Relaxed structures: CuI

In CuI, a fraction x of the Cu atoms was replaced by Au. Every composition used one cell of 8 atoms with 4 of these sites, and the atoms and the lattice relaxed.

CuI (F-43m), relaxed in N12 (VASP):
{"group": "F-43m", "cell": {"a": 6.011}, "sites": [["Cu", "4a", 0, 0, 0], ["I", "4c", 0.25, 0.25, 0.25]]}

CuI (F-43m), relaxed in rSCAN (VASP):
{"group": "F-43m", "cell": {"a": 6.014}, "sites": [["Cu", "4a", 0, 0, 0], ["I", "4c", 0.25, 0.25, 0.25]]}

Cu3AuI4 (P-43m), relaxed in PBEsol (our DFT code):
{"group": "P-43m", "cell": {"a": 6.05}, "sites": [["Au", "1a", 0, 0, 0], ["Cu", "3c", 0, 0.5, 0.5], ["I", "4e", 0.2614, 0.2614, 0.2614]]}

Cu3AuI4 (P-43m), relaxed in N12 (VASP):
{"group": "P-43m", "cell": {"a": 6.12}, "sites": [["Au", "1a", 0, 0, 0], ["Cu", "3c", 0, 0.5, 0.5], ["I", "4e", 0.2609, 0.2609, 0.2609]]}

Cu3AuI4 (P-43m), relaxed in rSCAN (VASP):
{"group": "P-43m", "cell": {"a": 6.129}, "sites": [["Au", "1a", 0, 0, 0], ["Cu", "3c", 0, 0.5, 0.5], ["I", "4e", 0.2613, 0.2613, 0.2613]]}

CuAuI2 (P-4m2), relaxed in r2SCAN (our DFT code):
{"group": "P-4m2", "cell": {"a": 4.377, "c": 6.345}, "sites": [["Au", "1a", 0, 0, 0], ["Cu", "1c", 0.5, 0.5, 0.5], ["I", "2g", 0, 0.5, 0.7262]]}

CuAuI2 (P-4m2), relaxed in PBEsol (our DFT code):
{"group": "P-4m2", "cell": {"a": 4.325, "c": 6.236}, "sites": [["Au", "1a", 0, 0, 0], ["Cu", "1c", 0.5, 0.5, 0.5], ["I", "2g", 0, 0.5, 0.7265]]}

CuAuI2 (P-4m2), relaxed in N12 (VASP):
{"group": "P-4m2", "cell": {"a": 4.383, "c": 6.283}, "sites": [["Au", "1a", 0, 0, 0], ["Cu", "1c", 0.5, 0.5, 0.5], ["I", "2g", 0, 0.5, 0.7275]]}

CuAuI2 (P-4m2), relaxed in rSCAN (VASP):
{"group": "P-4m2", "cell": {"a": 4.372, "c": 6.349}, "sites": [["Au", "1a", 0, 0, 0], ["Cu", "1c", 0.5, 0.5, 0.5], ["I", "2g", 0, 0.5, 0.7262]]}

CuAu3I4 (P-43m), relaxed in PBEsol (our DFT code):
{"group": "P-43m", "cell": {"a": 6.264}, "sites": [["Au", "3d", 0, 0, 0.5], ["Cu", "1b", 0.5, 0.5, 0.5], ["I", "4e", 0.2621, 0.2621, 0.7379]]}

CuAu3I4 (P-43m), relaxed in N12 (VASP):
{"group": "P-43m", "cell": {"a": 6.334}, "sites": [["Au", "3d", 0, 0, 0.5], ["Cu", "1b", 0.5, 0.5, 0.5], ["I", "4e", 0.2616, 0.2616, 0.7384]]}

CuAu3I4 (P-43m), relaxed in rSCAN (VASP):
{"group": "P-43m", "cell": {"a": 6.349}, "sites": [["Au", "3d", 0, 0, 0.5], ["Cu", "1b", 0.5, 0.5, 0.5], ["I", "4e", 0.2625, 0.2625, 0.7375]]}

AuI (F-43m), relaxed in r2SCAN (our DFT code):
{"group": "F-43m", "cell": {"a": 6.462}, "sites": [["Au", "4a", 0, 0, 0], ["I", "4c", 0.25, 0.25, 0.25]]}

AuI (F-43m), relaxed in N12 (VASP):
{"group": "F-43m", "cell": {"a": 6.442}, "sites": [["Au", "4a", 0, 0, 0], ["I", "4c", 0.25, 0.25, 0.25]]}

AuI (F-43m), relaxed in rSCAN (VASP):
{"group": "F-43m", "cell": {"a": 6.461}, "sites": [["Au", "4a", 0, 0, 0], ["I", "4c", 0.25, 0.25, 0.25]]}
